Relaxed structures from a DFT study of interstitial Cl at the 30° Shockley partial in Ge (Fd-3m)

They can include metastable forms and reference structures, such as a clean host or a free molecule. Learned potentials proposed many of the starting structures, and made any amorphous part.

The defect in the perfect supercell (ClGe576, charge -1), relaxed in r2SCAN:
577
Lattice="20.8635 -19.6703 0 20.8635 19.6703 0 0 0 16.0607" pbc="T T T"
Ge 20.868 -17.206 0.002
Ge 23.184 -16.391 0.003
Ge 16.231 -13.915 0.002
Ge 23.185 -13.932 0.002
Ge 18.551 -13.101 0.001
Ge 25.502 -13.116 0.002
Ge 25.505 -10.655 0.002
Ge 11.588 -10.646 0
Ge 18.551 -10.646 0.001
Ge 13.908 -9.831 0
Ge 20.87 -9.831 0
Ge 27.823 -9.838 0
Ge 13.909 -7.375 0
Ge 20.872 -7.376 0
Ge 27.827 -7.373 -0.001
Ge 9.267 -6.556 0
Ge 16.229 -6.559 0
Ge 23.189 -6.554 -0.001
Ge 30.144 -6.549 0.012
Ge 9.269 -4.1 0
Ge 16.23 -4.103 0
Ge 23.189 -4.096 -0.001
Ge 30.148 -4.08 0.003
Ge 4.628 -3.281 -0.001
Ge 11.588 -3.285 0
Ge 18.549 -3.288 0
Ge 25.506 -3.275 -0.001
Ge 32.428 -3.191 0.036
Ge 4.63 -0.824 0
Ge 11.59 -0.83 0
Ge 18.551 -0.833 0
Ge 25.507 -0.816 0.001
Ge 39.419 -0.809 0.002
Ge 0.007 0.001 0.007
Ge 6.949 -0.01 0
Ge 13.909 -0.015 0
Ge 20.867 -0.006 0
Ge 27.824 0.006 0.002
Ge 6.948 2.445 0.001
Ge 13.911 2.44 0.001
Ge 20.867 2.452 0
Ge 27.821 2.466 0.002
Ge 34.77 2.493 0.011
Ge 16.234 3.246 0.001
Ge 9.268 3.255 0.002
Ge 23.184 3.277 0
Ge 30.134 3.302 0.005
Ge 37.095 3.302 -0.001
Ge 9.265 5.708 0.002
Ge 16.237 5.698 0.006
Ge 23.181 5.735 0
Ge 30.131 5.755 0.002
Ge 11.585 6.514 0.003
Ge 18.546 6.544 0.002
Ge 25.498 6.559 0
Ge 32.452 6.569 0
Ge 11.587 8.965 0.007
Ge 18.542 9.003 0.002
Ge 25.495 9.017 0
Ge 20.857 9.834 -0.001
Ge 27.812 9.842 0
Ge 20.85 12.294 -0.002
Ge 27.81 12.298 0
Ge 23.169 13.113 -0.001
Ge 23.173 15.572 -0.001
Ge 18.535 16.391 0.006
Ge 32.411 -0.731 0.067
Ge 13.953 9.645 0.073
Ge 13.95 12.058 0.102
Ge 19.703 -16.388 2.008
Ge 19.706 -13.93 2.008
Ge 26.66 -13.939 2.009
Ge 15.067 -13.101 2.01
Ge 22.024 -13.113 2.009
Ge 22.027 -10.655 2.008
Ge 28.979 -10.665 2.008
Ge 15.069 -10.646 2.009
Ge 10.428 -9.829 2.008
Ge 17.388 -9.831 2.008
Ge 24.344 -9.834 2.008
Ge 10.427 -7.373 2.008
Ge 17.39 -7.376 2.008
Ge 24.347 -7.375 2.008
Ge 31.293 -7.394 2.012
Ge 12.747 -6.558 2.008
Ge 19.709 -6.561 2.007
Ge 26.663 -6.552 2.007
Ge 33.606 -6.576 1.99
Ge 5.788 -4.096 2.007
Ge 12.749 -4.102 2.007
Ge 19.711 -4.106 2.006
Ge 26.659 -4.09 2.012
Ge 33.608 -4.1 1.98
Ge 8.108 -3.282 2.007
Ge 15.068 -3.287 2.007
Ge 22.027 -3.281 2.007
Ge 28.976 -3.273 2.006
Ge 35.924 -3.266 1.994
Ge 1.165 -0.819 2.012
Ge 8.11 -0.826 2.008
Ge 15.07 -0.832 2.007
Ge 22.027 -0.823 2.007
Ge 28.974 -0.806 2.018
Ge 35.921 -0.801 1.995
Ge 3.48 -0.001 2.011
Ge 10.429 -0.013 2.009
Ge 17.39 -0.019 2.007
Ge 24.343 -0.001 2.007
Ge 38.245 0.006 2.004
Ge 10.43 2.442 2.01
Ge 17.393 2.435 2.01
Ge 3.479 2.457 2.01
Ge 24.343 2.458 2.008
Ge 31.273 2.523 2.04
Ge 38.247 2.466 2.005
Ge 5.796 3.273 2.009
Ge 12.75 3.254 2.011
Ge 19.706 3.269 2.008
Ge 26.659 3.283 2.008
Ge 33.604 3.308 2.015
Ge 12.753 5.708 2.014
Ge 19.706 5.728 2.009
Ge 26.657 5.742 2.008
Ge 33.609 5.759 2.014
Ge 8.114 6.546 2.008
Ge 15.091 6.469 2.039
Ge 22.021 6.555 2.007
Ge 28.972 6.571 2.01
Ge 22.017 9.015 2.007
Ge 28.971 9.026 2.009
Ge 10.435 9.816 2.009
Ge 17.388 9.829 2.01
Ge 24.334 9.837 2.006
Ge 17.362 12.3 1.99
Ge 24.331 12.295 2.007
Ge 19.688 13.117 2.004
Ge 26.648 13.118 2.006
Ge 19.706 15.579 2.008
Ge 22.025 16.392 2.012
Ge 31.264 0.086 2.056
Ge 15.11 8.903 2.07
Ge 20.861 -17.212 4.015
Ge 23.18 -16.393 4.016
Ge 16.225 -13.93 4.015
Ge 23.182 -13.935 4.016
Ge 18.544 -13.113 4.015
Ge 25.5 -13.116 4.016
Ge 18.546 -10.655 4.015
Ge 25.503 -10.657 4.015
Ge 11.586 -10.642 4.018
Ge 13.907 -9.83 4.016
Ge 20.865 -9.838 4.015
Ge 27.822 -9.837 4.015
Ge 13.908 -7.375 4.016
Ge 20.867 -7.38 4.015
Ge 27.821 -7.378 4.014
Ge 9.266 -6.554 4.014
Ge 16.228 -6.56 4.015
Ge 23.184 -6.558 4.015
Ge 30.138 -6.556 4.016
Ge 9.27 -4.098 4.014
Ge 16.228 -4.105 4.014
Ge 23.181 -4.1 4.018
Ge 30.143 -4.095 4.009
Ge 37.078 -4.09 4.006
Ge 4.635 -3.278 4.018
Ge 11.59 -3.285 4.015
Ge 18.548 -3.293 4.012
Ge 25.497 -3.279 4.019
Ge 32.465 -3.286 4
Ge 4.637 -0.82 4.018
Ge 11.591 -0.829 4.016
Ge 18.551 -0.84 4.011
Ge 25.493 -0.819 4.021
Ge 32.446 -0.814 4.011
Ge 39.402 -0.817 4.012
Ge 6.955 -0.004 4.017
Ge 13.911 -0.016 4.016
Ge 20.864 -0.007 4.013
Ge 27.809 0.002 4.02
Ge 34.766 0.006 4.011
Ge 41.722 0 4.015
Ge 13.914 2.439 4.018
Ge 6.956 2.454 4.016
Ge 20.866 2.451 4.014
Ge 27.814 2.464 4.019
Ge 34.765 2.466 4.014
Ge 16.24 3.233 4.028
Ge 9.274 3.27 4.016
Ge 23.181 3.277 4.013
Ge 30.12 3.32 4.038
Ge 37.086 3.281 4.014
Ge 9.275 5.728 4.016
Ge 16.247 5.681 4.04
Ge 23.181 5.736 4.014
Ge 30.123 5.77 4.029
Ge 11.595 6.543 4.017
Ge 18.548 6.548 4.017
Ge 25.496 6.562 4.014
Ge 32.448 6.574 4.02
Ge 11.596 9.001 4.017
Ge 18.548 9.011 4.017
Ge 25.495 9.02 4.014
Ge 13.915 9.817 4.016
Ge 20.863 9.835 4.017
Ge 27.809 9.85 4.011
Ge 13.907 12.286 4.007
Ge 20.85 12.295 4.013
Ge 27.808 12.304 4.013
Ge 16.22 13.118 4.01
Ge 23.171 13.115 4.014
Ge 23.181 15.574 4.019
Ge 18.537 16.393 4.012
Ge 19.7 -16.392 6.023
Ge 19.704 -13.934 6.023
Ge 26.661 -13.936 6.023
Ge 15.065 -13.111 6.022
Ge 22.022 -13.115 6.023
Ge 15.066 -10.653 6.022
Ge 22.025 -10.657 6.023
Ge 28.982 -10.659 6.023
Ge 10.424 -9.822 6.023
Ge 17.386 -9.836 6.022
Ge 24.343 -9.837 6.023
Ge 10.426 -7.368 6.023
Ge 17.387 -7.38 6.023
Ge 24.344 -7.378 6.023
Ge 31.299 -7.379 6.023
Ge 12.747 -6.557 6.022
Ge 19.706 -6.563 6.023
Ge 26.662 -6.557 6.023
Ge 33.617 -6.557 6.023
Ge 5.796 -4.095 6.023
Ge 12.749 -4.102 6.022
Ge 19.704 -4.107 6.022
Ge 26.664 -4.097 6.023
Ge 33.607 -4.09 6.023
Ge 8.114 -3.28 6.023
Ge 15.069 -3.289 6.023
Ge 22.017 -3.283 6.022
Ge 28.985 -3.279 6.023
Ge 35.928 -3.276 6.023
Ge 1.155 -0.819 6.023
Ge 8.116 -0.823 6.023
Ge 15.072 -0.835 6.023
Ge 22.017 -0.825 6.023
Ge 28.978 -0.818 6.022
Ge 35.922 -0.814 6.023
Ge 3.474 -0.001 6.023
Ge 10.434 -0.008 6.023
Ge 17.396 -0.035 6.022
Ge 24.33 0 6.022
Ge 31.3 -0.005 6.022
Ge 38.243 0.001 6.023
Ge 10.434 2.45 6.023
Ge 17.404 2.413 6.022
Ge 3.476 2.457 6.023
Ge 24.336 2.459 6.022
Ge 31.291 2.463 6.022
Ge 38.244 2.46 6.023
Ge 5.795 3.275 6.023
Ge 12.754 3.263 6.023
Ge 19.709 3.268 6.023
Ge 26.651 3.284 6.022
Ge 33.609 3.287 6.023
Ge 12.755 5.72 6.023
Ge 19.71 5.729 6.023
Ge 26.653 5.744 6.022
Ge 33.608 5.745 6.023
Ge 15.075 6.536 6.023
Ge 8.116 6.552 6.023
Ge 22.025 6.555 6.022
Ge 28.96 6.596 6.022
Ge 15.07 8.999 6.022
Ge 22.024 9.015 6.023
Ge 28.964 9.044 6.022
Ge 10.437 9.831 6.023
Ge 17.384 9.833 6.023
Ge 24.339 9.839 6.023
Ge 17.376 12.295 6.023
Ge 24.331 12.297 6.023
Ge 19.694 13.116 6.023
Ge 26.649 13.119 6.023
Ge 19.693 15.576 6.023
Ge 22.014 16.392 6.023
Ge 20.861 -17.212 8.03
Ge 23.18 -16.393 8.03
Ge 16.225 -13.93 8.03
Ge 23.182 -13.935 8.03
Ge 18.544 -13.113 8.03
Ge 25.5 -13.116 8.03
Ge 18.546 -10.655 8.03
Ge 25.503 -10.657 8.03
Ge 11.586 -10.642 8.027
Ge 13.907 -9.83 8.029
Ge 20.865 -9.838 8.03
Ge 27.821 -9.837 8.03
Ge 13.908 -7.375 8.029
Ge 20.867 -7.38 8.03
Ge 27.821 -7.377 8.031
Ge 9.266 -6.554 8.031
Ge 16.228 -6.56 8.03
Ge 23.184 -6.558 8.03
Ge 30.138 -6.556 8.03
Ge 9.27 -4.098 8.031
Ge 16.229 -4.105 8.031
Ge 23.181 -4.099 8.027
Ge 30.143 -4.094 8.036
Ge 37.077 -4.09 8.041
Ge 4.634 -3.278 8.028
Ge 11.59 -3.285 8.03
Ge 18.549 -3.293 8.033
Ge 25.496 -3.279 8.026
Ge 32.465 -3.286 8.047
Ge 4.638 -0.82 8.028
Ge 11.591 -0.83 8.03
Ge 18.551 -0.84 8.034
Ge 25.493 -0.819 8.024
Ge 32.446 -0.814 8.035
Ge 39.402 -0.817 8.033
Ge 6.955 -0.004 8.028
Ge 13.911 -0.017 8.029
Ge 20.863 -0.007 8.032
Ge 27.808 0.002 8.025
Ge 34.766 0.006 8.034
Ge 41.722 -0.001 8.03
Ge 13.914 2.438 8.027
Ge 6.955 2.454 8.029
Ge 20.867 2.451 8.031
Ge 27.814 2.465 8.026
Ge 34.765 2.467 8.031
Ge 16.241 3.232 8.017
Ge 9.274 3.27 8.029
Ge 23.182 3.277 8.032
Ge 30.12 3.321 8.006
Ge 37.086 3.281 8.031
Ge 9.275 5.728 8.03
Ge 16.248 5.68 8.005
Ge 23.181 5.736 8.031
Ge 30.123 5.771 8.015
Ge 11.595 6.542 8.028
Ge 18.549 6.548 8.028
Ge 25.496 6.561 8.031
Ge 32.448 6.574 8.025
Ge 11.596 9.001 8.028
Ge 18.548 9.011 8.028
Ge 25.495 9.02 8.031
Ge 13.915 9.817 8.029
Ge 20.863 9.835 8.028
Ge 27.809 9.85 8.034
Ge 13.907 12.286 8.04
Ge 20.851 12.295 8.033
Ge 27.808 12.304 8.032
Ge 16.22 13.118 8.036
Ge 23.171 13.116 8.031
Ge 23.18 15.574 8.027
Ge 18.536 16.393 8.034
Ge 19.703 -16.388 10.038
Ge 19.706 -13.93 10.037
Ge 26.66 -13.939 10.036
Ge 15.067 -13.101 10.036
Ge 22.024 -13.112 10.037
Ge 22.026 -10.655 10.037
Ge 28.978 -10.665 10.037
Ge 15.069 -10.646 10.036
Ge 10.428 -9.829 10.038
Ge 17.389 -9.831 10.037
Ge 24.344 -9.834 10.037
Ge 10.427 -7.373 10.038
Ge 17.39 -7.376 10.037
Ge 24.346 -7.375 10.038
Ge 31.293 -7.393 10.034
Ge 12.747 -6.558 10.038
Ge 19.71 -6.561 10.038
Ge 26.663 -6.552 10.038
Ge 5.788 -4.096 10.039
Ge 12.749 -4.102 10.038
Ge 19.711 -4.106 10.039
Ge 26.659 -4.09 10.032
Ge 8.108 -3.282 10.038
Ge 15.068 -3.287 10.038
Ge 22.027 -3.281 10.038
Ge 28.976 -3.272 10.04
Ge 1.165 -0.819 10.033
Ge 8.11 -0.826 10.037
Ge 15.07 -0.832 10.038
Ge 22.027 -0.823 10.038
Ge 28.973 -0.805 10.027
Ge 3.48 -0.001 10.034
Ge 10.429 -0.013 10.037
Ge 17.39 -0.019 10.038
Ge 24.343 -0.001 10.038
Ge 38.245 0.006 10.042
Ge 31.262 0.088 9.986
Ge 10.43 2.442 10.035
Ge 17.393 2.435 10.035
Ge 3.479 2.457 10.036
Ge 24.343 2.458 10.037
Ge 31.273 2.525 10.004
Ge 38.247 2.466 10.04
Ge 5.796 3.273 10.036
Ge 12.75 3.253 10.034
Ge 19.707 3.269 10.037
Ge 26.659 3.283 10.037
Ge 33.604 3.308 10.03
Ge 12.753 5.707 10.031
Ge 19.706 5.727 10.036
Ge 26.657 5.742 10.037
Ge 33.609 5.759 10.032
Ge 8.114 6.546 10.037
Ge 15.091 6.468 10.005
Ge 22.021 6.555 10.038
Ge 28.972 6.571 10.035
Ge 15.111 8.902 9.974
Ge 22.017 9.014 10.038
Ge 28.971 9.027 10.037
Ge 10.435 9.817 10.037
Ge 17.388 9.829 10.035
Ge 24.334 9.837 10.039
Ge 24.331 12.295 10.039
Ge 19.688 13.116 10.041
Ge 26.648 13.118 10.04
Ge 19.706 15.579 10.038
Ge 22.024 16.392 10.034
Ge 33.607 -6.576 10.057
Ge 33.606 -4.099 10.069
Ge 35.923 -3.267 10.052
Ge 35.921 -0.801 10.05
Ge 17.363 12.3 10.056
Ge 13.951 12.05 11.942
Ge 20.867 -17.206 12.044
Ge 23.184 -16.391 12.042
Ge 16.231 -13.915 12.043
Ge 23.185 -13.932 12.044
Ge 18.551 -13.101 12.044
Ge 25.502 -13.116 12.044
Ge 25.505 -10.655 12.044
Ge 11.588 -10.646 12.045
Ge 18.551 -10.646 12.044
Ge 13.908 -9.831 12.045
Ge 20.871 -9.831 12.045
Ge 27.822 -9.838 12.045
Ge 13.909 -7.375 12.045
Ge 20.871 -7.376 12.046
Ge 27.827 -7.372 12.046
Ge 9.267 -6.556 12.045
Ge 16.229 -6.559 12.045
Ge 23.189 -6.554 12.046
Ge 30.144 -6.547 12.034
Ge 9.269 -4.1 12.045
Ge 16.23 -4.103 12.045
Ge 23.19 -4.096 12.046
Ge 30.148 -4.079 12.042
Ge 4.628 -3.281 12.047
Ge 11.588 -3.285 12.045
Ge 18.549 -3.288 12.045
Ge 25.507 -3.275 12.046
Ge 32.424 -3.181 12.008
Ge 4.63 -0.824 12.046
Ge 11.589 -0.83 12.045
Ge 18.551 -0.833 12.045
Ge 25.507 -0.816 12.044
Ge 39.419 -0.809 12.043
Ge 32.409 -0.725 11.976
Ge 0.007 0.001 12.038
Ge 6.949 -0.01 12.045
Ge 13.909 -0.015 12.045
Ge 20.867 -0.006 12.046
Ge 27.823 0.006 12.044
Ge 6.948 2.445 12.045
Ge 13.911 2.44 12.044
Ge 20.867 2.452 12.045
Ge 27.822 2.466 12.043
Ge 34.77 2.493 12.034
Ge 16.234 3.246 12.044
Ge 9.267 3.255 12.043
Ge 23.184 3.276 12.045
Ge 30.135 3.302 12.04
Ge 37.095 3.303 12.046
Ge 9.265 5.708 12.043
Ge 16.237 5.698 12.039
Ge 23.181 5.735 12.045
Ge 30.131 5.755 12.043
Ge 11.585 6.514 12.042
Ge 18.546 6.543 12.043
Ge 25.498 6.559 12.045
Ge 32.452 6.569 12.045
Ge 11.586 8.964 12.037
Ge 18.542 9.003 12.043
Ge 25.495 9.017 12.045
Ge 13.953 9.639 11.972
Ge 20.857 9.833 12.046
Ge 27.812 9.842 12.045
Ge 20.85 12.293 12.047
Ge 27.81 12.298 12.045
Ge 23.169 13.113 12.046
Ge 23.174 15.572 12.046
Ge 18.534 16.39 12.04
Ge 37.074 -4.072 12.071
Ge 34.76 0.044 12.051
Ge 16.186 13.111 12.069
Cl 34.242 -5.236 14.024
Ge 19.747 -16.335 14.053
Ge 26.644 -13.958 14.053
Ge 19.731 -13.891 14.053
Ge 15.068 -13.104 14.053
Ge 22.044 -13.089 14.053
Ge 28.946 -10.713 14.053
Ge 15.069 -10.648 14.053
Ge 22.039 -10.638 14.053
Ge 10.428 -9.829 14.053
Ge 17.389 -9.832 14.053
Ge 24.355 -9.824 14.053
Ge 31.206 -7.47 14.053
Ge 10.428 -7.373 14.053
Ge 17.39 -7.376 14.053
Ge 24.354 -7.368 14.053
Ge 33.627 -7.345 14.052
Ge 12.748 -6.558 14.053
Ge 19.709 -6.559 14.053
Ge 26.67 -6.545 14.053
Ge 5.79 -4.099 14.053
Ge 12.749 -4.102 14.053
Ge 19.71 -4.103 14.053
Ge 26.674 -4.086 14.053
Ge 8.109 -3.283 14.053
Ge 15.069 -3.287 14.053
Ge 22.027 -3.28 14.053
Ge 28.989 -3.263 14.053
Ge 36.058 -3.036 14.055
Ge 33.616 -2.573 14.055
Ge 1.152 -0.823 14.053
Ge 8.109 -0.827 14.053
Ge 15.07 -0.831 14.053
Ge 22.028 -0.822 14.053
Ge 28.991 -0.799 14.053
Ge 36.05 -0.609 14.053
Ge 3.469 -0.007 14.053
Ge 10.429 -0.013 14.053
Ge 17.391 -0.019 14.053
Ge 24.346 0 14.053
Ge 31.309 0.032 14.054
Ge 38.355 0.122 14.053
Ge 3.468 2.449 14.053
Ge 10.429 2.442 14.053
Ge 17.393 2.435 14.053
Ge 24.345 2.459 14.053
Ge 31.285 2.484 14.053
Ge 38.304 2.55 14.053
Ge 5.785 3.259 14.053
Ge 12.75 3.254 14.053
Ge 19.707 3.269 14.053
Ge 26.662 3.281 14.053
Ge 33.61 3.296 14.053
Ge 12.751 5.708 14.053
Ge 19.705 5.728 14.053
Ge 26.658 5.74 14.053
Ge 33.612 5.75 14.053
Ge 8.096 6.51 14.053
Ge 15.08 6.501 14.053
Ge 22.021 6.554 14.053
Ge 28.973 6.569 14.053
Ge 15.08 8.947 14.053
Ge 22.017 9.013 14.053
Ge 28.971 9.025 14.053
Ge 10.393 9.75 14.053
Ge 17.381 9.816 14.053
Ge 24.335 9.836 14.053
Ge 17.371 12.277 14.053
Ge 24.331 12.294 14.053
Ge 19.686 13.114 14.053
Ge 26.65 13.115 14.053
Ge 19.688 15.575 14.053
Ge 22.009 16.388 14.053
Ge 37.075 -4.071 16.036
Ge 16.187 13.112 16.037
Ge 34.76 0.044 16.055
